Relaxed structures from a DFT study of Sn on P's site at the coherent twin boundary on (111) in GaP (F-43m); a rotation twin

They can include metastable forms, forms that only their symmetry keeps from distorting, and reference structures, such as a clean host or a free molecule. Many lattices were held, and may come from another functional. Learned potentials proposed many of the starting structures, and made any amorphous part.

A periodic cell with the fault and a point defect at one site (144 Ga, 143 P and 1 Sn atoms, charge -1), relaxed in r2SCAN:
288
Lattice="11.5961 -6.695 0 0 13.3901 0 0 0 37.8991" pbc="T T T"
P 5.798 -3.345 2.349
P 9.665 -3.345 2.348
P 3.866 -0.024 2.295
P 9.662 3.35 2.348
P 1.911 3.362 2.295
P 5.821 3.362 2.295
P 0.001 6.695 2.349
P 7.731 6.695 2.348
P 1.934 10.045 2.348
P 0.001 0.002 2.353
P 7.73 0.002 2.354
P 3.866 6.695 2.353
Ga 3.866 2.233 3.004
Ga 7.732 -4.462 3.136
Ga 1.938 -1.109 3.148
Ga 5.794 -1.109 3.148
Ga 9.664 -1.114 3.145
Ga 0.007 2.236 3.147
Ga 7.725 2.235 3.148
Ga 1.935 5.574 3.148
Ga 5.797 5.574 3.148
Ga 9.664 5.581 3.145
Ga 0 8.929 3.137
Ga 3.866 8.928 3.145
P 7.732 -4.462 5.503
P 11.541 -4.473 5.517
P 5.836 -1.157 5.517
P 9.674 -1.12 5.512
Sn 3.866 2.232 5.509
P 7.787 2.222 5.517
P 1.916 5.634 5.517
P 5.817 5.635 5.517
P 9.654 5.575 5.512
P 0.001 8.928 5.503
P 3.866 8.939 5.512
P 1.895 12.232 5.517
Ga 7.754 -2.253 6.294
Ga 3.865 -2.217 6.294
Ga 1.824 1.054 6.341
Ga 5.907 1.055 6.342
Ga 9.696 1.11 6.294
Ga 11.574 4.441 6.293
Ga 0.012 4.458 6.293
Ga 7.72 4.458 6.293
Ga 3.866 4.59 6.342
Ga 1.925 7.843 6.294
Ga 5.808 7.843 6.293
Ga 9.633 7.805 6.293
P 3.865 -2.23 8.668
P 7.74 -2.232 8.671
P 1.893 1.093 8.708
P 5.837 1.093 8.709
P 9.669 1.109 8.671
P 0.003 4.463 8.667
P 3.866 4.509 8.709
P 7.729 4.462 8.667
P 11.587 4.462 8.671
P 1.937 7.819 8.671
P 5.795 7.819 8.671
P 9.659 7.804 8.67
Ga 3.865 0.006 9.448
Ga 1.939 3.344 9.448
Ga 5.793 3.344 9.449
Ga 9.666 -3.354 9.457
Ga 5.804 -3.341 9.457
Ga 7.749 -0.01 9.498
Ga 9.661 3.341 9.457
Ga 0.008 6.697 9.457
Ga 3.867 6.716 9.498
Ga 7.724 6.697 9.457
Ga 11.578 6.684 9.498
Ga 1.928 10.048 9.457
P 9.666 -3.353 11.845
P 5.8 -3.345 11.845
P 3.865 -0.001 11.84
P 1.933 3.346 11.84
P 5.797 3.346 11.84
P 9.66 3.342 11.845
P 0.004 6.694 11.845
P 7.726 6.694 11.845
P 1.93 10.045 11.845
P 7.744 -0.009 11.875
P 3.865 6.71 11.875
P 11.582 6.686 11.875
Ga 3.865 -2.229 12.628
Ga 7.736 -2.241 12.641
Ga 1.931 1.114 12.627
Ga 5.798 1.114 12.628
Ga 9.672 1.114 12.641
Ga 0.003 4.46 12.628
Ga 3.865 4.463 12.627
Ga 7.727 4.46 12.628
Ga 11.59 4.454 12.641
Ga 1.928 7.818 12.641
Ga 5.802 7.817 12.641
Ga 9.654 7.809 12.641
P 7.731 -2.238 15.009
P 1.932 1.113 15
P 5.797 1.114 15
P 9.667 1.115 15.009
P 0 4.461 14.999
P 3.865 4.461 14.999
P 7.73 4.461 14.999
P 11.594 4.457 15.009
P 1.929 7.811 15.009
P 5.801 7.812 15.009
P 9.659 7.81 15.009
P 3.865 11.156 14.999
Ga 5.797 -1.117 15.784
Ga 9.664 -1.119 15.786
Ga 0 2.23 15.784
Ga 3.864 2.229 15.784
Ga 7.73 2.229 15.784
Ga 1.932 5.576 15.784
Ga 5.797 5.577 15.784
Ga 9.661 5.576 15.787
Ga -0.001 8.925 15.798
Ga 3.864 8.926 15.787
Ga 7.731 8.924 15.798
Ga 1.932 12.272 15.784
P 5.797 -1.119 18.154
P 9.663 -1.119 18.156
P -0.001 2.229 18.154
P 3.865 2.228 18.154
P 7.73 2.229 18.154
P 1.932 5.576 18.154
P 5.797 5.576 18.154
P 9.662 5.576 18.156
P -0.001 8.924 18.164
P 3.864 8.925 18.156
P 7.73 8.924 18.164
P 1.932 12.271 18.154
Ga 9.665 -3.35 18.943
Ga 3.864 -0.003 18.939
Ga 7.73 -0.003 18.939
Ga 1.932 3.344 18.939
Ga 5.797 3.344 18.94
Ga 9.661 3.345 18.943
Ga 0 6.691 18.943
Ga 3.864 6.692 18.939
Ga 7.729 6.69 18.943
Ga 1.933 10.041 18.943
Ga 5.796 10.041 18.943
Ga -0.001 13.387 18.939
P 9.664 -3.35 21.31
P 3.865 -0.002 21.307
P 7.73 -0.002 21.307
P 1.932 3.345 21.307
P 5.797 3.345 21.307
P 9.662 3.345 21.31
P 0 6.692 21.31
P 3.865 6.693 21.307
P 7.73 6.692 21.31
P 1.933 10.041 21.31
P 5.797 10.041 21.31
P 0 13.388 21.307
Ga 7.731 -2.233 22.095
Ga 1.932 1.114 22.094
Ga 5.797 1.113 22.094
Ga 9.662 1.113 22.095
Ga 0 4.461 22.096
Ga 3.865 4.461 22.094
Ga 7.73 4.461 22.096
Ga 1.933 7.809 22.095
Ga 5.797 7.808 22.095
Ga 9.663 7.808 22.095
Ga -0.001 11.156 22.095
Ga 3.865 11.157 22.096
P 3.865 -2.233 24.461
P 7.73 -2.233 24.46
P 1.932 1.115 24.46
P 5.798 1.115 24.46
P 9.663 1.114 24.46
P 0 4.462 24.461
P 3.865 4.462 24.46
P 7.73 4.462 24.461
P 1.933 7.809 24.46
P 5.797 7.809 24.46
P 9.663 7.809 24.46
P 0 11.157 24.46
Ga 5.798 -1.117 25.248
Ga 9.663 -1.117 25.248
Ga 0 2.231 25.248
Ga 3.865 2.23 25.249
Ga 7.73 2.23 25.248
Ga 1.932 5.578 25.248
Ga 5.798 5.578 25.248
Ga 9.663 5.578 25.249
Ga 0 8.926 25.248
Ga 3.865 8.925 25.249
Ga 7.731 8.925 25.248
Ga 1.933 12.273 25.248
P 7.73 -4.464 27.61
P 1.933 -1.117 27.611
P 5.797 -1.117 27.611
P 9.663 -1.116 27.611
P 0 2.232 27.611
P 3.865 2.231 27.611
P 7.731 2.232 27.61
P 1.932 5.578 27.611
P 5.799 5.578 27.611
P 9.663 5.579 27.611
P 0 8.926 27.61
P 3.865 8.926 27.611
Ga 5.798 -3.349 28.407
Ga 9.662 -3.348 28.407
Ga 0.001 0 28.404
Ga 3.865 0 28.407
Ga 7.729 0 28.404
Ga 1.932 3.347 28.407
Ga 5.798 3.347 28.407
Ga 9.664 3.347 28.406
Ga -0.001 6.695 28.407
Ga 3.865 6.693 28.404
Ga 7.731 6.695 28.406
Ga 1.932 10.041 28.407
P 5.798 -3.349 30.781
P 9.662 -3.346 30.78
P 0.003 0.002 30.776
P 3.865 0 30.781
P 7.728 0.002 30.776
P 11.595 0.001 30.781
P 1.933 3.348 30.781
P 5.798 3.348 30.781
P 9.664 3.349 30.78
P 3.865 6.692 30.776
P 7.732 6.696 30.78
P 1.932 10.042 30.78
Ga 7.731 -4.463 31.577
Ga 1.933 -1.116 31.573
Ga 5.798 -1.116 31.573
Ga 9.659 -1.113 31.569
Ga -0.001 2.233 31.573
Ga 3.865 2.232 31.576
Ga 7.732 2.232 31.573
Ga 1.932 5.58 31.573
Ga 5.799 5.581 31.573
Ga 9.668 5.582 31.569
Ga 0 8.927 31.577
Ga 3.865 8.922 31.57
P 7.731 -4.462 33.938
P 1.934 -1.116 33.931
P 5.797 -1.116 33.931
P 9.654 -1.109 33.926
P -0.001 2.234 33.931
P 3.865 2.233 33.936
P 7.731 2.234 33.931
P 1.931 5.58 33.931
P 5.799 5.58 33.931
P 9.673 5.586 33.926
P 0 8.928 33.938
P 3.865 8.917 33.927
Ga 9.665 -5.576 34.73
Ga 7.729 -2.23 34.73
Ga 11.586 -2.224 34.711
Ga 1.931 1.116 34.727
Ga 5.8 1.116 34.727
Ga 9.661 1.119 34.73
Ga 3.865 4.467 34.727
Ga 7.742 4.471 34.711
Ga 1.932 7.81 34.73
Ga 5.799 7.809 34.73
Ga 3.865 11.147 34.711
Ga 0.003 11.16 34.73
P 9.667 -5.574 37.092
P 7.727 -2.228 37.092
P 11.577 -2.218 37.063
P 1.933 1.117 37.084
P 5.798 1.117 37.084
P 9.66 1.12 37.092
P 3.865 4.464 37.085
P 7.751 4.476 37.063
P 1.932 7.808 37.092
P 5.799 7.808 37.092
P 3.866 11.137 37.064
P 0.004 11.161 37.092
Ga 9.661 -3.342 37.885
Ga 0.004 0.004 37.889
Ga 3.866 -0.028 37.854
Ga 7.726 0.005 37.889
Ga 11.592 0.002 37.885
Ga 1.907 3.364 37.854
Ga 5.825 3.364 37.854
Ga 9.666 3.353 37.884
Ga 3.866 6.691 37.889
Ga 7.736 6.697 37.884
Ga 1.935 10.04 37.885
Ga 5.797 10.04 37.885

A periodic cell with the fault and a point defect at one site (144 Ga, 143 P and 1 Sn atoms, charge -1), relaxed in r2SCAN:
288
Lattice="11.5961 -6.695 0 0 13.3901 0 0 0 37.8991" pbc="T T T"
P 5.798 -3.348 2.352
P 9.665 -3.349 2.352
P 0.001 -0.001 2.353
P 3.866 -0.001 2.353
P 7.731 -0.001 2.353
P 1.933 3.346 2.353
P 5.799 3.346 2.353
P 9.664 3.346 2.351
P 0.001 6.693 2.352
P 3.866 6.693 2.353
P 7.731 6.693 2.351
P 1.934 10.041 2.351
Ga 7.732 -4.465 3.138
Ga 1.934 -1.117 3.143
Ga 5.799 -1.117 3.143
Ga 9.664 -1.117 3.142
Ga 0.001 2.231 3.143
Ga 3.866 2.23 3.143
Ga 7.732 2.23 3.143
Ga 1.934 5.578 3.143
Ga 5.799 5.578 3.143
Ga 9.664 5.578 3.142
Ga 0.001 8.926 3.138
Ga 3.866 8.925 3.142
P 7.735 -4.464 5.498
P 1.937 -1.117 5.505
P 5.803 -1.117 5.505
P 9.668 -1.116 5.504
P 0.004 2.231 5.505
P 3.87 2.231 5.505
P 7.736 2.231 5.505
P 1.937 5.578 5.505
P 5.803 5.579 5.505
P 9.668 5.579 5.504
P 0.005 8.926 5.498
P 3.87 8.926 5.504
Ga 9.665 -5.578 6.293
Ga 3.87 -2.233 6.297
Ga 7.736 -2.235 6.293
Ga 1.938 1.115 6.298
Ga 5.803 1.115 6.298
Ga 9.67 1.117 6.293
Ga 0.004 4.463 6.297
Ga 3.87 4.463 6.298
Ga 7.736 4.463 6.297
Ga 1.935 7.812 6.293
Ga 5.805 7.812 6.293
Ga 0.005 11.155 6.293
P 9.665 -5.577 8.651
P 3.873 -2.233 8.656
P 7.739 -2.237 8.651
P 1.938 1.115 8.656
P 5.808 1.115 8.657
P 9.676 1.118 8.651
P 0.006 4.465 8.656
P 3.873 4.466 8.656
P 7.739 4.465 8.656
P 1.936 7.815 8.651
P 5.809 7.815 8.651
P 0.006 11.153 8.651
Ga 7.748 -0.005 9.44
Ga 3.873 6.706 9.439
Ga 11.594 6.69 9.438
Ga 5.806 -3.346 9.458
Ga 9.672 -3.348 9.457
Ga 3.873 -0.002 9.455
Ga 1.938 3.349 9.455
Ga 5.807 3.349 9.456
Ga 9.67 3.347 9.457
Ga 0.008 6.695 9.458
Ga 7.737 6.695 9.457
Ga 1.939 10.044 9.457
P 5.807 -3.342 11.831
P 9.674 -3.35 11.83
P 3.872 0.002 11.823
P 7.758 -0.01 11.803
P 1.941 3.348 11.823
P 5.804 3.348 11.824
P 9.668 3.345 11.83
P 0.011 6.696 11.831
P 3.873 6.72 11.802
P 7.734 6.696 11.83
P 11.583 6.684 11.802
P 1.938 10.048 11.83
Ga 9.668 -5.582 12.625
Ga 3.872 -2.226 12.628
Ga 7.742 -2.231 12.626
Ga 1.913 1.102 12.595
Ga 5.831 1.102 12.595
Ga 9.673 1.114 12.626
Ga 0.011 4.462 12.628
Ga 3.872 4.495 12.595
Ga 7.734 4.463 12.628
Ga 1.942 7.816 12.626
Ga 5.803 7.816 12.626
Ga 0.002 11.159 12.625
P 1.918 1.105 14.933
P 5.825 1.106 14.933
P 3.872 4.49 14.933
P 9.672 -5.577 14.987
P 3.871 -2.229 14.99
P 7.735 -2.228 14.987
P 9.667 1.117 14.987
P 0.007 4.465 14.989
P 7.736 4.465 14.99
P 1.939 7.811 14.987
P 5.803 7.811 14.987
P 0.007 11.162 14.987
Ga 3.871 2.234 15.645
Ga 7.737 -4.462 15.775
Ga 1.941 -1.107 15.785
Ga 5.8 -1.107 15.785
Ga 9.669 -1.115 15.782
Ga 0.014 2.233 15.785
Ga 7.729 2.232 15.785
Ga 1.943 5.574 15.785
Ga 5.799 5.575 15.785
Ga 9.669 5.581 15.782
Ga 0.006 8.929 15.775
Ga 3.87 8.928 15.782
P 7.734 -4.461 18.141
P 9.655 -1.108 18.149
Sn 3.868 2.233 18.15
P 9.677 5.587 18.149
P 0.003 8.928 18.141
P 3.868 8.916 18.149
P 11.543 -4.45 18.154
P 5.818 -1.168 18.154
P 7.79 2.246 18.154
P 1.897 5.622 18.154
P 5.84 5.623 18.154
P 1.919 12.221 18.154
Ga 9.635 -3.338 18.931
Ga 0.016 0.009 18.93
Ga 7.72 0.009 18.93
Ga 11.576 0.024 18.931
Ga 9.698 3.357 18.931
Ga 3.868 6.681 18.931
Ga 7.756 6.72 18.931
Ga 1.926 10.013 18.931
Ga 5.809 10.013 18.931
Ga 3.868 -0.125 18.981
Ga 1.826 3.412 18.983
Ga 5.91 3.412 18.983
P 9.657 -3.339 21.31
P 0.004 0.003 21.305
P 3.865 -0.045 21.35
P 7.727 0.003 21.305
P 11.586 0.002 21.31
P 9.669 3.356 21.31
P 3.866 6.691 21.305
P 7.74 6.697 21.31
P 1.936 10.034 21.31
P 5.794 10.034 21.31
P 1.893 3.371 21.35
P 5.837 3.371 21.35
Ga 9.667 -5.572 22.09
Ga 7.723 -2.23 22.09
Ga 11.578 -2.22 22.132
Ga 1.939 1.12 22.084
Ga 5.791 1.12 22.085
Ga 9.658 1.123 22.09
Ga 3.865 4.457 22.085
Ga 7.749 4.475 22.133
Ga 1.93 7.804 22.09
Ga 5.801 7.805 22.09
Ga 3.865 11.138 22.132
Ga 0.007 11.16 22.09
P 9.663 -5.577 24.466
P 7.723 -2.231 24.466
P 11.576 -2.222 24.497
P 1.928 1.115 24.464
P 5.795 1.115 24.464
P 9.656 1.119 24.466
P 3.862 4.464 24.464
P 7.744 4.473 24.497
P 1.928 7.806 24.466
P 5.795 7.807 24.466
P 3.862 11.139 24.497
P 0 11.159 24.466
Ga 3.861 2.231 25.246
Ga 11.592 2.231 25.247
Ga 7.727 8.926 25.247
Ga 11.594 -4.462 25.252
Ga 1.93 -1.115 25.253
Ga 5.792 -1.115 25.253
Ga 9.646 -1.109 25.264
Ga 7.725 2.232 25.253
Ga 1.929 5.577 25.253
Ga 5.794 5.577 25.253
Ga 9.673 5.587 25.264
Ga 3.861 8.911 25.264
P 11.589 -4.464 27.624
P 5.792 -1.116 27.624
P 9.65 -1.113 27.631
P 3.859 2.231 27.619
P 7.724 2.23 27.624
P 11.589 2.23 27.619
P 1.927 5.579 27.624
P 5.792 5.579 27.624
P 9.664 5.583 27.632
P 3.859 8.918 27.632
P 7.724 8.926 27.619
P 1.926 12.274 27.624
Ga 11.594 -6.693 28.42
Ga 9.656 -3.348 28.411
Ga 3.859 -0.001 28.41
Ga 7.72 0.002 28.42
Ga 11.589 -0.001 28.412
Ga 1.927 3.346 28.41
Ga 5.791 3.347 28.411
Ga 9.658 3.347 28.411
Ga 3.859 6.689 28.42
Ga 7.725 6.695 28.411
Ga 1.926 10.041 28.41
Ga 5.791 10.041 28.412
P 9.656 -3.349 30.793
P 3.858 -0.001 30.793
P 7.722 -0.001 30.799
P 11.589 -0.001 30.794
P 1.925 3.346 30.793
P 5.79 3.346 30.793
P 9.656 3.346 30.793
P 3.858 6.692 30.799
P 7.723 6.694 30.793
P 11.59 6.694 30.799
P 1.925 10.041 30.793
P 5.791 10.041 30.794
Ga 11.589 -4.463 31.582
Ga 5.789 -1.118 31.583
Ga 9.656 -1.118 31.581
Ga 3.858 2.23 31.581
Ga 7.723 2.231 31.582
Ga 11.589 2.23 31.581
Ga 1.925 5.577 31.582
Ga 5.792 5.577 31.582
Ga 9.656 5.578 31.581
Ga 3.858 8.925 31.581
Ga 7.724 8.925 31.581
Ga 1.927 12.272 31.582
P 11.59 -4.465 33.948
P 5.791 -1.118 33.948
P 9.657 -1.118 33.947
P 3.859 2.23 33.947
P 7.724 2.23 33.948
P 11.59 2.23 33.947
P 1.926 5.577 33.948
P 5.792 5.577 33.948
P 9.657 5.577 33.947
P 3.859 8.925 33.947
P 7.724 8.925 33.947
P 1.927 12.272 33.948
Ga 7.725 -2.233 34.733
Ga 11.59 -2.234 34.735
Ga 1.927 1.114 34.734
Ga 5.792 1.114 34.734
Ga 9.657 1.114 34.733
Ga 3.859 4.462 34.734
Ga 7.725 4.462 34.735
Ga 11.59 4.461 34.733
Ga 1.927 7.809 34.733
Ga 5.792 7.809 34.733
Ga 9.657 7.809 34.733
Ga 3.859 11.156 34.734
P 7.729 -2.234 37.099
P 11.595 -2.234 37.1
P 1.931 1.113 37.099
P 5.796 1.114 37.1
P 9.661 1.114 37.099
P 3.863 4.461 37.1
P 7.728 4.461 37.099
P 11.594 4.461 37.099
P 1.931 7.809 37.099
P 5.796 7.809 37.099
P 9.661 7.809 37.099
P 3.863 11.157 37.099
Ga 9.662 -3.35 37.887
Ga 3.864 -0.002 37.888
Ga 7.729 -0.002 37.888
Ga 11.594 -0.002 37.887
Ga 1.931 3.345 37.888
Ga 5.796 3.345 37.888
Ga 9.661 3.345 37.887
Ga 3.864 6.693 37.888
Ga 7.729 6.692 37.887
Ga 11.594 6.693 37.888
Ga 1.931 10.04 37.887
Ga 5.796 10.041 37.887

A periodic cell with the fault and a point defect at one site (144 Ga, 143 P and 1 Sn atoms, charge -1), relaxed in r2SCAN:
288
Lattice="11.5961 -6.695 0 0 13.3901 0 0 0 37.8991" pbc="T T T"
P 7.731 0 2.347
P 3.866 6.695 2.347
P 5.808 -3.353 2.356
P 9.647 -3.294 2.361
Sn 0.001 0 2.355
P 3.921 -0.011 2.361
P 5.789 3.342 2.356
P 9.626 3.306 2.361
P 1.95 3.401 2.361
P 0.001 6.706 2.356
P 7.677 6.684 2.361
P 1.971 10.001 2.361
Ga 7.743 -4.47 3.137
Ga 5.83 -1.123 3.138
Ga 9.655 -1.086 3.138
Ga 3.854 2.225 3.137
Ga 7.709 2.208 3.138
Ga 1.943 5.609 3.138
Ga 5.768 5.572 3.138
Ga 0.001 8.94 3.137
Ga 3.888 8.904 3.138
Ga 2.042 -1.178 3.189
Ga 0.001 2.357 3.189
Ga 9.556 5.516 3.189
P 7.734 -4.465 5.511
P 5.804 -1.123 5.516
P 9.667 -1.108 5.516
P 3.863 2.23 5.511
P 7.723 2.23 5.516
P 1.93 5.587 5.516
P 5.793 5.572 5.516
P 0.001 8.929 5.511
P 3.874 8.925 5.516
P 1.972 -1.139 5.557
P 0 2.276 5.557
P 9.625 5.556 5.557
Ga 9.669 -5.583 6.291
Ga 3.885 -2.243 6.337
Ga 7.738 -2.232 6.296
Ga 1.928 1.112 6.291
Ga 5.795 1.11 6.296
Ga 9.661 1.122 6.296
Ga 0.001 4.485 6.337
Ga 3.86 4.463 6.296
Ga 7.713 4.452 6.337
Ga 1.937 7.817 6.296
Ga 5.802 7.805 6.296
Ga 0.001 11.164 6.291
P 9.663 -5.579 8.669
P 3.882 -2.241 8.701
P 7.736 -2.233 8.671
P 1.934 1.116 8.669
P 5.795 1.113 8.671
P 9.663 1.12 8.671
P 0.001 4.482 8.7
P 3.862 4.462 8.671
P 7.715 4.454 8.7
P 1.934 7.815 8.671
P 5.802 7.808 8.671
P 0.001 11.157 8.669
Ga 5.812 -3.355 9.475
Ga 9.667 -3.348 9.463
Ga 0.001 0 9.457
Ga 3.864 -0.002 9.463
Ga 7.731 0 9.458
Ga 1.931 3.347 9.463
Ga 5.786 3.34 9.475
Ga 9.663 3.35 9.463
Ga 0.001 6.71 9.475
Ga 3.866 6.695 9.458
Ga 7.733 6.693 9.463
Ga 1.934 10.045 9.463
P 9.664 -3.347 11.847
P 0 0.001 11.843
P 3.865 0.001 11.848
P 7.731 0.001 11.844
P 1.932 3.348 11.847
P 9.664 3.349 11.847
P 3.866 6.696 11.844
P 7.732 6.696 11.847
P 1.933 10.044 11.847
P 5.804 -3.35 11.855
P 5.793 3.345 11.855
P 0 6.702 11.855
Ga 9.664 -5.579 12.632
Ga 3.867 -2.232 12.631
Ga 7.734 -2.23 12.635
Ga 1.931 1.116 12.632
Ga 5.797 1.113 12.635
Ga 9.661 1.119 12.635
Ga 0 4.466 12.631
Ga 3.862 4.465 12.635
Ga 7.73 4.463 12.631
Ga 1.935 7.814 12.635
Ga 5.799 7.808 12.635
Ga 0 11.16 12.632
P 9.664 -5.579 15
P 3.866 -2.231 15
P 7.732 -2.23 15.003
P 1.932 1.116 15
P 5.798 1.115 15.002
P 9.663 1.117 15.002
P 0 4.465 15
P 3.865 4.465 15.002
P 7.73 4.464 15
P 1.934 7.812 15.002
P 5.798 7.81 15.002
P 0 11.16 15
Ga 7.731 -4.463 15.785
Ga 1.933 -1.116 15.785
Ga 5.798 -1.116 15.786
Ga 9.664 -1.115 15.786
Ga 0 2.233 15.785
Ga 3.865 2.232 15.785
Ga 7.73 2.232 15.786
Ga 1.932 5.58 15.786
Ga 5.798 5.579 15.786
Ga 9.663 5.579 15.784
Ga 0 8.928 15.785
Ga 3.866 8.927 15.786
P 7.731 -4.463 18.152
P 1.933 -1.116 18.152
P 5.798 -1.116 18.154
P 9.664 -1.116 18.153
P 0 2.232 18.152
P 3.865 2.232 18.153
P 7.731 2.232 18.153
P 1.932 5.579 18.153
P 5.798 5.579 18.153
P 9.663 5.58 18.152
P 0 8.927 18.152
P 3.866 8.927 18.153
Ga 5.798 -3.348 18.94
Ga 9.663 -3.348 18.939
Ga 0 0 18.94
Ga 3.865 0 18.939
Ga 7.73 0 18.939
Ga 1.932 3.348 18.939
Ga 5.798 3.347 18.94
Ga 9.663 3.348 18.939
Ga 0 6.696 18.94
Ga 3.865 6.695 18.939
Ga 7.731 6.695 18.939
Ga 1.932 10.043 18.939
P 5.798 -3.348 21.305
P 9.664 -3.348 21.305
P 0 -0.001 21.306
P 3.865 -0.001 21.305
P 7.731 -0.001 21.305
P 1.933 3.347 21.305
P 5.798 3.347 21.305
P 9.664 3.347 21.305
P 0 6.694 21.305
P 3.866 6.694 21.305
P 7.731 6.694 21.305
P 1.933 10.042 21.305
Ga 9.663 -5.58 22.094
Ga 3.865 -2.232 22.094
Ga 7.731 -2.233 22.093
Ga 1.933 1.115 22.094
Ga 5.798 1.115 22.093
Ga 9.664 1.115 22.093
Ga 0 4.462 22.094
Ga 3.865 4.462 22.093
Ga 7.731 4.463 22.094
Ga 1.933 7.81 22.093
Ga 5.798 7.81 22.093
Ga 0 11.158 22.094
P 9.664 -5.58 24.458
P 3.865 -2.232 24.458
P 7.731 -2.233 24.456
P 1.933 1.115 24.458
P 5.798 1.116 24.456
P 9.664 1.115 24.456
P 0 4.463 24.458
P 3.866 4.462 24.456
P 7.731 4.463 24.457
P 1.933 7.81 24.456
P 5.798 7.811 24.456
P 0 11.158 24.458
Ga 7.731 -4.464 25.248
Ga 1.933 -1.116 25.248
Ga 5.799 -1.116 25.246
Ga 9.663 -1.116 25.246
Ga 0 2.231 25.248
Ga 3.865 2.231 25.247
Ga 7.731 2.23 25.246
Ga 1.934 5.579 25.245
Ga 5.798 5.58 25.246
Ga 9.663 5.579 25.248
Ga 0 8.926 25.247
Ga 3.865 8.925 25.246
P 7.73 -4.463 27.608
P 1.932 -1.116 27.609
P 5.799 -1.114 27.606
P 9.661 -1.116 27.606
P 0 2.231 27.609
P 3.866 2.232 27.608
P 7.732 2.23 27.606
P 1.935 5.579 27.606
P 5.798 5.581 27.606
P 9.664 5.579 27.609
P 0 8.925 27.608
P 3.864 8.925 27.606
Ga 5.794 -3.345 28.401
Ga 9.663 -3.347 28.405
Ga 0 0 28.409
Ga 3.866 0 28.404
Ga 7.731 0 28.407
Ga 1.933 3.348 28.404
Ga 5.802 3.35 28.4
Ga 9.663 3.347 28.404
Ga 0 6.69 28.4
Ga 3.865 6.695 28.407
Ga 7.73 6.695 28.404
Ga 1.933 10.042 28.404
P 5.789 -3.342 30.771
P 9.662 -3.347 30.776
P 0 0 30.781
P 3.866 0.002 30.776
P 7.731 0.001 30.781
P 1.934 3.348 30.776
P 9.664 3.346 30.776
P 5.807 3.353 30.77
P 0 6.685 30.77
P 3.865 6.696 30.781
P 7.73 6.697 30.776
P 1.932 10.041 30.776
Ga 7.721 -4.457 31.558
Ga 1.935 -1.117 31.574
Ga 5.797 -1.113 31.576
Ga 9.663 -1.118 31.576
Ga 0 2.235 31.574
Ga 3.876 2.238 31.558
Ga 7.733 2.233 31.576
Ga 1.934 5.577 31.576
Ga 5.8 5.582 31.576
Ga 9.661 5.578 31.574
Ga 0 8.915 31.558
Ga 3.863 8.928 31.576
P 7.711 -4.451 33.909
P 1.933 -1.115 33.929
P 5.795 -1.112 33.937
P 9.663 -1.119 33.937
P 0 2.232 33.929
P 3.885 2.244 33.909
P 7.735 2.233 33.937
P 1.934 5.576 33.937
P 5.801 5.582 33.937
P 9.664 5.58 33.929
P 0 8.905 33.909
P 3.862 8.929 33.937
Ga 9.638 -5.564 34.699
Ga 3.862 -2.228 34.733
Ga 7.727 -2.23 34.729
Ga 1.958 1.131 34.698
Ga 5.801 1.12 34.729
Ga 9.665 1.113 34.73
Ga 0 4.459 34.733
Ga 3.869 4.464 34.729
Ga 7.735 4.466 34.733
Ga 1.932 7.808 34.73
Ga 5.796 7.815 34.729
Ga 0 11.129 34.698
P 9.642 -5.566 37.038
P 1.954 1.129 37.038
P 0 11.134 37.038
P 3.864 -2.231 37.097
P 7.732 -2.233 37.092
P 5.796 1.117 37.092
P 9.665 1.117 37.092
P 0 4.462 37.096
P 3.865 4.462 37.092
P 7.733 4.464 37.096
P 1.932 7.813 37.092
P 5.8 7.812 37.092
Ga 0 0 37.749
Ga 9.666 -3.354 37.891
Ga 5.798 -3.347 37.889
Ga 3.858 0.002 37.891
Ga 7.731 0.001 37.88
Ga 1.931 3.341 37.891
Ga 5.799 3.348 37.888
Ga 9.669 3.353 37.892
Ga 0.001 6.695 37.888
Ga 3.866 6.695 37.88
Ga 7.738 6.697 37.891
Ga 1.928 10.048 37.891
